Relaxed structures from a DFT study of the Si vacancy at the C core of the basal 30° Shockley partial in SiC (P63mc)

They can include metastable forms and reference structures, such as a clean host or a free molecule. Learned potentials proposed many of the starting structures, and made any amorphous part.

The defect in the dipole's cell (C448Si447, charge -1, net moment 1 μB), relaxed in r2SCAN:
895
Lattice="19.1785 -20.1684 -0.681 18.2296 20.1684 0.7312 0 0 12.3107" pbc="T T T"
Si 11.82 0.238 0.046
Si 20.815 -2.2 0.128
C 15.367 -0.34 0.06
C 17.269 -17.957 0.193
Si 20.834 -17.331 0.197
C 20.885 -15.441 0.249
C 20.898 -5.354 0.24
Si 19.104 -4.729 0.228
C 19.053 -2.835 0.154
C 24.433 -2.8 0.181
Si 15.485 -2.227 0.192
Si 26.208 -2.137 0.193
C 15.551 -15.436 0.286
Si 19.112 -14.809 0.261
C 19.14 -12.914 0.292
C 24.5 -12.924 0.312
Si 15.584 -12.29 0.327
Si 20.924 -12.289 0.291
C 15.593 -10.407 0.328
C 20.932 -10.398 0.302
Si 17.37 -9.774 0.303
Si 22.714 -9.761 0.322
C 17.365 -7.884 0.286
C 22.706 -7.86 0.315
Si 15.586 -7.267 0.303
Si 20.918 -7.243 0.282
C 15.569 -5.388 0.277
Si 13.787 -4.777 0.331
Si 24.473 -4.695 0.275
C 13.754 -2.902 0.31
C 13.805 -12.906 0.367
C 10.257 -10.394 0.433
C 26.287 -10.401 0.38
Si 12.037 -9.778 0.381
Si 28.071 -9.768 0.445
C 12.034 -7.899 0.365
Si 10.253 -7.293 0.433
Si 26.285 -7.211 0.389
C 10.247 -5.429 0.448
C 26.281 -5.298 0.356
Si 10.252 -2.363 0.413
C 28.066 -7.854 0.473
Si 8.477 -4.792 0.516
Si 29.896 -4.699 0.541
C 31.674 -5.35 0.595
C 8.479 -2.919 0.567
C 29.941 -2.801 0.602
C 3.221 -2.844 0.674
Si 5.001 -2.219 0.664
Si 31.754 -2.192 0.69
Si 8.635 0.243 0.659
C 5.067 -0.324 0.764
C 31.88 -0.297 0.837
Si 3.322 0.314 0.786
Si 35.422 0.321 0.84
Si 30.142 0.344 0.91
C 3.422 2.205 0.875
Si 7.047 2.791 0.939
C 8.838 2.116 0.99
C 30.202 2.242 1.025
Si 33.739 2.845 0.962
C 7.086 4.689 0.993
Si 5.302 5.34 0.963
Si 7.112 7.861 1.036
Si 28.479 2.97 1.141
Si 10.695 5.292 1.109
Si 32.017 5.374 1.071
C 10.688 7.211 1.116
C 12.491 4.674 1.235
C 28.49 4.826 1.163
Si 26.709 5.42 1.24
C 26.707 7.296 1.233
Si 12.472 7.848 1.191
Si 28.487 7.903 1.175
C 12.464 9.753 1.207
Si 24.927 10.399 1.233
C 24.93 12.28 1.233
Si 12.473 12.922 1.244
C 24.998 2.252 1.312
Si 12.511 2.769 1.318
C 17.862 4.723 1.344
C 23.182 4.753 1.317
Si 16.07 5.341 1.306
Si 21.402 5.372 1.335
C 16.051 7.241 1.269
C 21.384 7.264 1.305
Si 17.825 7.872 1.295
Si 23.153 7.897 1.283
C 17.817 9.764 1.288
C 23.15 9.776 1.268
Si 14.248 10.387 1.255
Si 19.596 10.398 1.291
C 14.253 12.29 1.279
C 19.604 12.292 1.302
Si 17.828 12.914 1.309
Si 23.161 12.91 1.277
C 17.854 14.805 1.342
C 23.176 14.792 1.311
Si 16.083 15.438 1.339
Si 21.413 15.432 1.344
Si 25.072 0.353 1.432
C 14.331 2.181 1.4
C 19.702 2.215 1.417
Si 17.908 2.832 1.409
Si 23.221 2.865 1.366
C 16.134 17.334 1.402
Si 17.925 17.964 1.421
C 23.343 -0.297 1.519
Si 19.799 0.319 1.522
C 18.003 19.859 1.499
C 18.051 -0.324 1.556
Si 14.434 0.287 1.581
C 19.929 -17.958 1.722
Si 18.166 -17.329 1.74
C 16.397 -2.85 1.732
C 21.731 -2.823 1.69
Si 18.148 -2.211 1.68
Si 23.5 -2.181 1.684
C 12.651 -0.362 1.699
C 18.214 -15.44 1.794
Si 16.446 -14.806 1.825
Si 21.791 -14.814 1.797
C 21.817 -12.914 1.828
Si 18.251 -12.29 1.836
Si 23.606 -12.292 1.849
C 18.26 -10.403 1.841
Si 20.039 -9.767 1.838
C 20.032 -7.872 1.824
Si 18.248 -7.253 1.817
C 18.228 -5.367 1.78
C 23.582 -5.334 1.817
Si 16.442 -4.741 1.796
Si 21.782 -4.717 1.773
C 27.207 -2.72 1.813
Si 12.831 -2.244 1.827
C 16.47 -12.914 1.857
Si 12.923 -12.277 1.917
C 12.928 -10.401 1.912
C 23.609 -10.394 1.867
Si 14.703 -9.775 1.871
Si 25.394 -9.759 1.91
C 14.697 -7.888 1.852
C 25.388 -7.846 1.917
Si 12.915 -7.275 1.894
Si 23.597 -7.229 1.859
C 12.898 -5.398 1.885
Si 27.191 -4.654 1.901
Si 9.364 -9.777 1.983
C 9.362 -7.905 1.977
Si 7.59 -7.279 2.035
Si 28.966 -7.224 2.03
C 28.976 -5.317 2.049
Si 11.12 -4.776 1.972
C 11.077 -2.865 2.001
C 7.597 -5.406 2.065
Si 5.839 -4.75 2.119
Si 7.661 -2.262 2.145
Si 29.052 -2.16 2.143
Si 32.583 -4.723 2.159
C 5.872 -2.857 2.181
C 32.633 -2.825 2.228
Si 2.35 -2.208 2.224
C 7.797 -0.369 2.238
Si 34.433 -2.201 2.268
C 2.418 -0.312 2.303
Si 0.667 0.319 2.321
Si 6.013 0.289 2.298
Si 27.635 0.549 2.345
C 34.522 -0.306 2.368
Si 32.763 0.329 2.403
C 6.119 2.178 2.447
Si 4.341 2.822 2.432
C 29.274 -0.293 2.455
C 32.845 2.219 2.496
C 4.391 4.716 2.487
Si 9.779 2.726 2.613
Si 31.092 2.861 2.566
C 9.788 4.648 2.617
C 31.124 4.749 2.615
Si 8 5.311 2.555
C 8.006 7.225 2.58
Si 9.793 7.849 2.645
C 27.619 2.368 2.704
Si 29.369 5.418 2.695
C 13.374 7.23 2.744
C 29.376 7.294 2.706
C 9.786 9.757 2.673
Si 11.569 10.392 2.737
Si 25.85 2.917 2.822
C 15.189 4.712 2.847
C 25.826 4.79 2.796
Si 13.391 5.324 2.774
Si 24.052 5.396 2.841
C 18.721 7.255 2.84
C 24.042 7.281 2.82
Si 15.152 7.862 2.797
Si 20.492 7.883 2.841
Si 25.816 7.903 2.779
C 15.144 9.758 2.799
C 20.486 9.77 2.829
C 25.814 9.775 2.764
Si 16.925 10.393 2.825
Si 22.262 10.403 2.812
C 11.569 12.302 2.767
C 16.933 12.291 2.842
C 22.269 12.291 2.818
Si 15.153 12.914 2.828
Si 20.497 12.915 2.843
C 11.601 2.134 2.869
C 22.356 2.23 2.923
Si 15.232 2.818 2.927
Si 20.574 2.847 2.941
C 20.526 4.736 2.884
Si 18.742 5.359 2.876
C 15.18 14.808 2.862
C 20.519 14.802 2.877
Si 18.751 15.436 2.892
C 26.054 -0.247 2.987
Si 22.444 0.335 3.038
C 17.036 2.205 2.959
C 18.796 17.33 2.95
C 15.403 -0.337 3.112
C 20.701 -0.311 3.08
Si 17.146 0.308 3.073
C 19.052 -2.835 3.234
Si 20.814 -2.199 3.207
C 17.269 -17.957 3.27
Si 20.835 -17.332 3.273
C 20.886 -15.441 3.327
Si 19.113 -14.809 3.338
C 20.897 -5.354 3.319
Si 19.104 -4.728 3.307
C 13.747 -2.872 3.35
C 24.449 -2.786 3.258
Si 15.492 -2.223 3.258
Si 26.236 -2.117 3.277
Si 11.79 0.251 3.291
C 15.552 -15.435 3.364
C 13.806 -12.906 3.445
C 19.14 -12.914 3.369
C 24.498 -12.921 3.39
Si 15.585 -12.289 3.404
Si 20.925 -12.289 3.369
C 15.593 -10.406 3.404
C 20.932 -10.398 3.38
Si 17.369 -9.772 3.381
Si 22.714 -9.762 3.399
C 12.034 -7.898 3.445
C 17.363 -7.881 3.362
C 22.706 -7.861 3.393
Si 15.583 -7.262 3.38
Si 20.918 -7.243 3.361
C 15.566 -5.38 3.351
C 26.283 -5.298 3.432
Si 13.785 -4.759 3.398
Si 24.479 -4.689 3.353
C 10.256 -10.392 3.513
C 26.287 -10.4 3.458
Si 12.037 -9.777 3.459
Si 28.071 -9.767 3.523
C 28.067 -7.853 3.55
Si 10.254 -7.29 3.502
Si 26.285 -7.21 3.465
C 10.249 -5.423 3.517
Si 8.479 -4.791 3.604
Si 29.894 -4.7 3.624
Si 10.234 -2.32 3.631
C 31.673 -5.35 3.673
C 8.476 -2.919 3.67
C 3.221 -2.843 3.748
C 29.937 -2.803 3.692
Si 5.001 -2.219 3.736
Si 31.749 -2.188 3.774
C 5.076 -0.325 3.812
Si 3.327 0.314 3.845
C 31.86 -0.293 3.934
Si 8.591 0.263 3.865
Si 35.424 0.321 3.918
Si 30.102 0.352 4.005
C 3.424 2.204 3.951
Si 7.036 2.805 4.022
Si 33.739 2.845 4.039
Si 5.299 5.345 4.041
C 8.808 2.141 4.081
C 30.204 2.24 4.109
C 7.079 4.699 4.072
Si 32.018 5.374 4.148
Si 7.111 7.862 4.114
C 10.216 -0.506 4.17
Si 28.473 2.927 4.228
C 28.485 4.802 4.245
Si 10.7 5.299 4.185
C 10.69 7.217 4.191
C 12.503 4.695 4.304
Si 26.711 5.414 4.318
C 16.052 7.247 4.347
C 26.708 7.293 4.311
Si 12.473 7.855 4.268
Si 28.486 7.906 4.254
C 12.464 9.757 4.284
C 23.149 9.776 4.346
Si 14.249 10.389 4.332
Si 24.927 10.4 4.311
C 24.93 12.28 4.312
Si 12.473 12.922 4.322
C 24.997 2.262 4.386
Si 12.535 2.798 4.395
Si 23.222 2.866 4.441
C 17.865 4.726 4.421
C 23.181 4.754 4.395
Si 16.074 5.348 4.386
Si 21.401 5.372 4.412
C 21.383 7.265 4.382
Si 17.826 7.875 4.373
Si 23.152 7.896 4.36
C 17.819 9.766 4.366
Si 19.597 10.399 4.369
C 14.254 12.292 4.357
C 19.605 12.293 4.381
Si 17.829 12.915 4.387
Si 23.16 12.91 4.354
C 17.855 14.805 4.42
C 23.176 14.792 4.387
Si 16.083 15.438 4.417
Si 21.413 15.432 4.421
Si 25.111 0.37 4.494
C 14.359 2.195 4.471
C 19.706 2.216 4.495
Si 17.914 2.835 4.489
C 16.135 17.333 4.479
Si 17.925 17.964 4.5
C 18.053 -0.32 4.635
C 23.362 -0.288 4.581
Si 14.537 0.297 4.646
Si 19.8 0.32 4.601
C 18.004 19.859 4.58
C 12.846 -0.359 4.726
C 19.933 -17.96 4.8
Si 18.168 -17.33 4.818
Si 21.784 -4.715 4.849
C 16.388 -2.843 4.81
C 21.734 -2.819 4.765
Si 18.144 -2.207 4.758
Si 23.504 -2.173 4.757
C 18.215 -15.44 4.872
Si 16.446 -14.806 4.903
Si 21.789 -14.81 4.875
C 16.47 -12.913 4.935
C 21.816 -12.912 4.906
Si 18.251 -12.29 4.913
Si 23.605 -12.292 4.927
C 18.259 -10.402 4.919
C 23.609 -10.394 4.945
Si 14.707 -9.777 4.948
Si 20.038 -9.767 4.916
C 14.706 -7.895 4.929
C 20.03 -7.872 4.902
Si 18.246 -7.251 4.895
Si 23.598 -7.229 4.935
C 18.224 -5.364 4.858
C 23.583 -5.333 4.891
Si 16.436 -4.735 4.874
C 27.198 -2.73 4.895
Si 12.88 -2.247 4.9
Si 12.924 -12.275 4.994
C 12.929 -10.399 4.99
Si 25.394 -9.757 4.987
C 25.388 -7.845 4.994
Si 12.931 -7.283 4.971
C 12.93 -5.418 4.958
Si 11.158 -4.83 5.041
Si 27.189 -4.657 4.979
Si 9.366 -9.77 5.062
C 9.366 -7.891 5.056
Si 7.59 -7.275 5.114
Si 28.965 -7.225 5.108
C 7.593 -5.404 5.144
C 28.974 -5.321 5.127
C 11.172 -3.002 5.055
Si 5.833 -4.753 5.197
Si 32.584 -4.724 5.236
Si 7.61 -2.246 5.224
Si 29.023 -2.148 5.222
C 5.848 -2.867 5.259
C 32.638 -2.828 5.303
Si 2.359 -2.207 5.304
Si 34.435 -2.202 5.345
C 7.618 -0.354 5.324
C 2.439 -0.312 5.382
C 34.528 -0.306 5.443
Si 0.677 0.318 5.4
Si 5.934 0.306 5.384
C 29.162 -0.263 5.515
Si 32.774 0.33 5.472
C 6.097 2.193 5.525
Si 4.333 2.834 5.511
C 32.848 2.22 5.574
Si 31.096 2.863 5.641
C 4.385 4.723 5.564
Si 8.003 5.313 5.631
Si 9.806 2.744 5.675
C 9.794 4.661 5.69
C 31.126 4.75 5.692
C 8.006 7.227 5.658
Si 9.793 7.851 5.723
C 27.59 2.372 5.777
Si 29.371 5.42 5.764
C 13.376 7.242 5.82
C 29.377 7.295 5.781
C 9.786 9.759 5.75
C 25.816 9.779 5.842
Si 11.57 10.392 5.816
C 11.57 12.301 5.846
C 10.255 -0.498 5.907
C 11.639 2.168 5.91
Si 25.835 2.928 5.897
C 15.192 4.721 5.924
C 25.821 4.797 5.876
Si 13.396 5.339 5.852
Si 24.049 5.4 5.919
C 18.72 7.255 5.919
C 24.041 7.284 5.897
Si 15.154 7.867 5.875
Si 20.492 7.884 5.919
Si 25.817 7.904 5.856
C 15.145 9.762 5.877
C 20.486 9.771 5.907
Si 16.926 10.394 5.903
Si 22.263 10.403 5.89
C 16.933 12.292 5.92
C 22.27 12.293 5.897
Si 15.154 12.914 5.906
Si 20.498 12.916 5.922
C 15.18 14.807 5.94
C 25.947 -0.284 6.043
C 17.043 2.211 6.038
C 22.36 2.23 6.001
Si 15.238 2.829 6.007
Si 20.576 2.846 6.021
C 20.527 4.736 5.963
Si 18.742 5.359 5.956
C 20.521 14.803 5.956
Si 18.753 15.437 5.97
C 18.801 17.332 6.029
Si 22.455 0.336 6.108
Si 27.589 0.554 6.14
C 15.43 -0.321 6.209
C 20.708 -0.31 6.158
Si 11.892 0.281 6.211
Si 17.157 0.314 6.163
C 17.269 -17.957 6.348
C 19.053 -2.833 6.31
C 24.432 -2.799 6.337
Si 15.491 -2.207 6.347
Si 20.816 -2.198 6.284
Si 26.208 -2.136 6.349
Si 20.836 -17.332 6.353
C 15.551 -15.436 6.442
C 20.886 -15.442 6.405
Si 19.113 -14.809 6.416
C 19.14 -12.914 6.447
Si 20.925 -12.289 6.447
C 17.362 -7.88 6.441
Si 20.918 -7.243 6.438
C 15.563 -5.375 6.431
C 20.898 -5.353 6.396
Si 19.104 -4.727 6.384
Si 24.473 -4.695 6.431
C 13.745 -2.854 6.45
C 13.805 -12.905 6.522
C 24.499 -12.923 6.467
Si 15.584 -12.288 6.482
C 15.593 -10.405 6.484
C 20.932 -10.397 6.457
C 26.286 -10.399 6.535
Si 12.037 -9.773 6.537
Si 17.369 -9.771 6.459
Si 22.714 -9.761 6.477
C 12.033 -7.893 6.521
C 22.706 -7.86 6.471
Si 15.582 -7.257 6.458
Si 26.285 -7.21 6.544
C 26.281 -5.298 6.511
Si 13.783 -4.74 6.48
Si 10.263 -2.291 6.526
C 10.258 -10.392 6.589
Si 28.071 -9.767 6.601
C 28.067 -7.853 6.629
Si 10.256 -7.277 6.588
C 10.255 -5.404 6.601
Si 8.487 -4.775 6.67
Si 29.896 -4.699 6.697
C 8.497 -2.898 6.715
C 31.674 -5.35 6.75
C 3.226 -2.842 6.832
C 29.941 -2.801 6.758
Si 5.009 -2.218 6.823
Si 31.754 -2.192 6.845
Si 8.69 0.259 6.766
C 5.085 -0.324 6.924
Si 3.333 0.314 6.944
C 31.88 -0.297 6.993
Si 35.422 0.321 6.995
C 3.426 2.204 7.032
Si 30.142 0.344 7.065
C 8.839 2.128 7.13
Si 7.053 2.793 7.088
Si 33.739 2.845 7.117
C 7.085 4.692 7.146
Si 5.303 5.341 7.117
C 30.202 2.242 7.181
Si 32.017 5.374 7.226
Si 7.11 7.865 7.191
Si 28.479 2.971 7.297
C 28.49 4.826 7.319
Si 10.699 5.302 7.265
C 10.688 7.22 7.269
Si 12.473 7.851 7.349
Si 28.487 7.904 7.331
C 12.505 4.714 7.371
Si 26.709 5.42 7.395
C 16.051 7.247 7.428
C 26.708 7.297 7.389
Si 23.152 7.897 7.439
C 12.465 9.756 7.364
C 17.818 9.766 7.444
C 23.15 9.777 7.424
Si 14.249 10.389 7.411
Si 19.596 10.399 7.447
Si 24.927 10.401 7.389
C 14.254 12.291 7.435
C 24.93 12.282 7.39
Si 12.473 12.922 7.4
Si 23.161 12.911 7.434
C 14.352 2.212 7.542
C 24.997 2.252 7.468
Si 12.523 2.805 7.461
Si 23.221 2.865 7.522
C 17.863 4.727 7.502
C 23.181 4.753 7.474
Si 16.071 5.348 7.468
Si 21.401 5.372 7.492
C 21.383 7.265 7.461
Si 17.825 7.874 7.452
C 19.604 12.293 7.458
Si 17.829 12.915 7.465
C 17.854 14.805 7.498
C 23.178 14.794 7.469
Si 16.083 15.438 7.495
Si 21.415 15.433 7.501
Si 25.072 0.353 7.589
C 19.706 2.216 7.574
Si 17.913 2.836 7.569
C 16.134 17.334 7.557
Si 17.925 17.964 7.577
C 12.773 -0.328 7.707
C 18.06 -0.32 7.72
C 23.342 -0.297 7.677
Si 14.461 0.316 7.712
Si 19.803 0.321 7.683
C 18.003 19.859 7.656
C 21.73 -2.822 7.846
Si 18.147 -2.207 7.837
Si 23.499 -2.181 7.84
C 19.931 -17.959 7.877
Si 18.167 -17.329 7.896
C 18.214 -15.44 7.949
C 18.227 -5.365 7.935
Si 16.441 -4.736 7.95
Si 21.781 -4.717 7.928
C 16.395 -2.846 7.887
Si 16.446 -14.806 7.98
Si 21.793 -14.815 7.953
C 16.471 -12.914 8.011
C 21.818 -12.915 7.983
Si 18.251 -12.29 7.991
Si 23.606 -12.292 8.004
C 18.26 -10.402 7.996
C 23.609 -10.394 8.022
Si 14.702 -9.77 8.025
Si 20.038 -9.767 7.993
C 14.694 -7.881 8.006
C 20.031 -7.872 7.979
Si 12.913 -7.26 8.046
Si 18.247 -7.251 7.972
Si 23.597 -7.229 8.014
C 12.894 -5.377 8.032
C 23.582 -5.333 7.972
C 27.207 -2.72 7.969
Si 12.826 -2.147 7.994
Si 12.924 -12.275 8.072
C 12.928 -10.399 8.066
Si 9.365 -9.773 8.137
Si 25.394 -9.758 8.066
C 9.363 -7.899 8.128
C 25.388 -7.846 8.072
Si 11.122 -4.731 8.124
Si 27.191 -4.654 8.056
C 11.075 -2.791 8.149
Si 7.593 -7.271 8.189
Si 28.966 -7.224 8.186
C 7.604 -5.395 8.218
C 28.976 -5.317 8.204
Si 5.847 -4.743 8.274
Si 32.582 -4.723 8.314
C 5.891 -2.849 8.337
Si 7.691 -2.248 8.302
Si 29.052 -2.159 8.298
C 32.633 -2.825 8.383
Si 2.353 -2.207 8.38
Si 34.433 -2.201 8.423
C 7.867 -0.357 8.389
C 2.421 -0.312 8.457
C 34.521 -0.306 8.523
Si 0.669 0.319 8.476
Si 6.049 0.291 8.453
Si 27.635 0.549 8.501
C 29.274 -0.293 8.61
Si 32.763 0.329 8.558
C 6.13 2.179 8.601
Si 4.348 2.821 8.586
C 4.393 4.715 8.642
C 32.845 2.219 8.652
Si 9.792 2.731 8.741
Si 31.092 2.861 8.722
Si 7.998 5.319 8.708
C 8.002 7.232 8.735
C 9.774 4.667 8.765
C 31.124 4.749 8.771
Si 9.792 7.849 8.801
C 9.786 9.758 8.829
C 11.584 2.295 8.941
C 27.619 2.368 8.859
Si 13.384 5.318 8.936
Si 29.369 5.418 8.85
C 13.373 7.23 8.904
C 29.376 7.294 8.861
Si 25.817 7.904 8.934
C 25.816 9.777 8.919
Si 11.569 10.391 8.894
C 11.57 12.301 8.924
Si 25.85 2.917 8.978
C 15.187 4.713 9.007
C 20.526 4.736 9.042
C 25.827 4.791 8.952
Si 18.741 5.359 9.035
Si 24.052 5.397 8.997
C 18.72 7.255 8.998
C 24.043 7.282 8.975
Si 15.15 7.862 8.956
Si 20.491 7.884 8.997
C 15.143 9.758 8.956
C 20.486 9.771 8.984
Si 16.924 10.392 8.981
Si 22.262 10.403 8.968
C 16.932 12.291 8.997
C 22.269 12.292 8.974
Si 15.153 12.914 8.984
Si 20.497 12.916 8.999
C 15.179 14.808 9.018
C 20.519 14.803 9.032
Si 18.752 15.436 9.047
C 26.054 -0.247 9.142
C 17.032 2.205 9.116
C 22.355 2.23 9.08
Si 15.225 2.818 9.079
Si 20.573 2.847 9.1
C 18.798 17.331 9.106
C 20.699 -0.311 9.241
Si 17.137 0.308 9.233
Si 22.443 0.335 9.196
C 15.397 -0.338 9.263
C 17.269 -17.957 9.425
Si 20.837 -17.332 9.428
C 19.051 -2.834 9.391
C 24.449 -2.787 9.413
Si 15.484 -2.221 9.412
Si 20.812 -2.198 9.364
Si 26.236 -2.117 9.433
C 15.552 -15.435 9.519
C 20.887 -15.441 9.482
Si 19.113 -14.809 9.493
C 19.14 -12.914 9.524
C 24.497 -12.92 9.545
Si 20.925 -12.289 9.524
C 20.932 -10.398 9.535
Si 17.369 -9.772 9.535
C 17.363 -7.881 9.517
C 22.706 -7.861 9.549
Si 15.583 -7.26 9.534
Si 20.918 -7.243 9.516
C 15.564 -5.379 9.505
C 20.897 -5.353 9.475
Si 13.783 -4.754 9.545
Si 19.103 -4.728 9.462
Si 24.479 -4.689 9.508
C 13.74 -2.87 9.502
C 13.806 -12.905 9.599
Si 15.585 -12.289 9.558
C 15.593 -10.406 9.557
C 26.286 -10.4 9.614
Si 12.037 -9.775 9.612
Si 22.714 -9.762 9.555
C 12.035 -7.895 9.596
Si 26.285 -7.21 9.621
C 26.283 -5.298 9.587
C 10.257 -10.391 9.666
Si 28.071 -9.768 9.678
C 28.067 -7.854 9.706
Si 10.256 -7.284 9.651
C 10.254 -5.416 9.664
C 31.673 -5.35 9.829
Si 8.488 -4.781 9.759
Si 29.894 -4.7 9.779
C 8.496 -2.907 9.831
C 29.937 -2.803 9.848
Si 10.275 -2.293 9.824
C 3.226 -2.842 9.902
Si 5.009 -2.217 9.89
Si 31.749 -2.188 9.93
C 5.087 -0.322 9.96
Si 3.333 0.314 9.996
Si 8.622 0.297 10.047
C 31.86 -0.294 10.089
Si 35.424 0.321 10.073
C 3.428 2.204 10.105
Si 30.102 0.352 10.16
C 8.822 2.159 10.232
Si 7.042 2.809 10.176
Si 33.739 2.845 10.194
C 7.079 4.701 10.227
Si 5.3 5.345 10.197
C 30.204 2.24 10.264
Si 10.699 5.285 10.335
Si 32.018 5.374 10.303
C 10.688 7.21 10.347
Si 7.11 7.863 10.27
Si 28.474 2.927 10.383
C 28.485 4.802 10.4
Si 12.47 7.847 10.427
Si 28.487 7.906 10.408
C 12.464 9.753 10.442
C 24.997 2.261 10.542
Si 12.497 2.712 10.502
C 12.493 4.661 10.461
Si 16.068 5.342 10.545
Si 26.711 5.415 10.473
C 16.05 7.243 10.506
C 21.383 7.265 10.538
C 26.709 7.294 10.466
Si 17.824 7.873 10.53
Si 23.153 7.897 10.516
C 17.817 9.764 10.521
C 23.15 9.777 10.501
Si 14.247 10.387 10.488
Si 19.596 10.398 10.525
Si 24.927 10.401 10.465
C 14.253 12.29 10.512
C 19.604 12.292 10.536
C 24.931 12.282 10.464
Si 12.473 12.922 10.478
Si 17.828 12.914 10.542
Si 23.161 12.912 10.508
C 23.178 14.795 10.54
C 10.099 -0.608 10.638
Si 25.111 0.37 10.649
C 14.333 2.168 10.615
Si 17.906 2.831 10.646
Si 23.222 2.866 10.597
C 17.861 4.723 10.58
C 23.181 4.754 10.55
Si 21.402 5.372 10.568
C 17.854 14.805 10.576
Si 16.083 15.437 10.573
Si 21.415 15.434 10.575
C 16.134 17.333 10.634
C 23.363 -0.289 10.737
C 19.7 2.214 10.653
Si 17.925 17.964 10.654
C 18.004 19.859 10.733
C 18.037 -0.323 10.798
Si 14.469 0.28 10.756
Si 19.79 0.318 10.761
C 21.735 -2.82 10.921
Si 18.139 -2.21 10.915
Si 23.505 -2.174 10.913
C 19.933 -17.96 10.954
Si 18.168 -17.33 10.973
C 18.215 -15.44 11.027
Si 21.788 -14.81 11.031
Si 18.246 -7.253 11.05
C 18.223 -5.366 11.013
C 23.583 -5.334 11.046
Si 16.435 -4.739 11.028
Si 21.784 -4.716 11.005
C 16.383 -2.847 10.966
C 27.198 -2.731 11.05
C 12.85 -0.492 11.05
Si 16.446 -14.806 11.058
C 16.47 -12.914 11.089
C 21.815 -12.912 11.062
Si 12.924 -12.276 11.149
Si 18.251 -12.29 11.068
Si 23.605 -12.292 11.083
C 12.929 -10.4 11.144
C 18.259 -10.403 11.073
C 23.609 -10.394 11.101
Si 14.708 -9.78 11.103
Si 20.038 -9.768 11.071
Si 25.394 -9.758 11.144
C 14.708 -7.9 11.084
C 20.03 -7.872 11.057
C 25.388 -7.845 11.15
Si 12.933 -7.291 11.123
Si 23.598 -7.229 11.09
C 12.933 -5.43 11.112
Si 27.189 -4.657 11.135
Si 12.874 -2.322 11.073
Si 9.366 -9.771 11.214
C 9.366 -7.893 11.206
Si 11.155 -4.858 11.201
C 11.171 -3.045 11.239
Si 7.591 -7.277 11.266
Si 28.965 -7.225 11.263
C 7.593 -5.406 11.295
C 28.974 -5.321 11.283
Si 5.834 -4.752 11.351
Si 32.584 -4.724 11.391
C 5.85 -2.866 11.415
Si 7.614 -2.243 11.378
Si 29.023 -2.148 11.377
C 32.638 -2.828 11.458
Si 2.358 -2.207 11.456
Si 34.435 -2.202 11.5
C 2.438 -0.312 11.531
C 7.604 -0.344 11.49
Si 5.923 0.311 11.539
C 34.528 -0.307 11.598
Si 0.676 0.318 11.552
Si 32.774 0.33 11.627
C 29.162 -0.263 11.67
C 6.099 2.196 11.68
C 32.848 2.22 11.729
Si 4.333 2.836 11.666
C 4.385 4.724 11.72
Si 9.798 2.734 11.833
Si 31.096 2.863 11.796
C 9.793 4.651 11.85
C 31.126 4.75 11.847
Si 8.003 5.31 11.787
C 8.006 7.224 11.813
C 27.59 2.372 11.932
Si 29.371 5.42 11.919
C 29.377 7.295 11.935
Si 9.793 7.846 11.877
C 9.786 9.756 11.906
C 25.821 4.797 12.031
Si 13.381 5.306 12.006
C 13.37 7.221 11.98
Si 15.149 7.858 12.032
Si 25.817 7.904 12.01
C 15.142 9.756 12.033
C 25.816 9.778 11.996
Si 11.569 10.391 11.971
Si 22.263 10.403 12.045
C 11.569 12.3 12.001
C 11.618 2.123 12.079
Si 25.836 2.928 12.052
C 15.182 4.7 12.082
C 20.527 4.735 12.118
Si 18.742 5.358 12.11
Si 24.05 5.4 12.074
C 18.721 7.254 12.074
C 24.041 7.284 12.052
Si 20.492 7.883 12.074
C 20.486 9.77 12.062
Si 16.924 10.391 12.058
C 16.932 12.29 12.075
C 22.27 12.293 12.05
Si 15.153 12.913 12.061
Si 20.498 12.916 12.076
C 15.18 14.806 12.095
C 20.521 14.803 12.109
Si 18.753 15.437 12.124
C 10.186 -0.568 12.196
C 25.948 -0.284 12.197
C 17.023 2.201 12.195
C 22.358 2.23 12.156
Si 15.213 2.803 12.155
Si 20.574 2.846 12.175
C 18.8 17.332 12.183
C 20.706 -0.312 12.312
Si 17.123 0.306 12.319
Si 22.454 0.335 12.262
Si 27.589 0.554 12.295
